Relaxed crystal structures

Ca3SnH2 (Cmcm), relaxed in r2SCAN+rVV10:
{"group": "Cmcm", "cell": {"a": 8.806, "b": 11.297, "c": 5.226}, "sites": [["Ca", "4c", 0, 0.1098, 0.25], ["Ca", "8g", 0.2975, 0.8894, 0.25], ["Sn", "4c", 0, 0.6923, 0.25], ["H", "8e", 0.1512, 0, 0]]}

Ca3SiH2 (Cmcm), relaxed in r2SCAN+rVV10:
{"group": "Cmcm", "cell": {"a": 8.656, "b": 11.281, "c": 4.928}, "sites": [["Ca", "4c", 0, 0.1121, 0.25], ["Ca", "8g", 0.3007, 0.8825, 0.25], ["Si", "4c", 0, 0.7017, 0.25], ["H", "8e", 0.1558, 0, 0]]}

NaCa2SnH (P4/mmm), relaxed in r2SCAN+rVV10:
{"group": "P4/mmm", "cell": {"a": 4.969, "c": 4.563}, "sites": [["Sn", "1a", 0, 0, 0], ["H", "1d", 0.5, 0.5, 0.5], ["Na", "1c", 0.5, 0.5, 0], ["Ca", "2e", 0, 0.5, 0.5]]}

CaAlGeH (P4/nmm), relaxed in r2SCAN+rVV10:
{"group": "P4/nmm", "origin": 2, "cell": {"a": 4.014, "c": 8.492}, "sites": [["Ca", "2c", 0.25, 0.25, 0.1347], ["H", "2a", 0.75, 0.25, 0], ["Al", "2b", 0.75, 0.25, 0.5], ["Ge", "2c", 0.25, 0.25, 0.689]]}
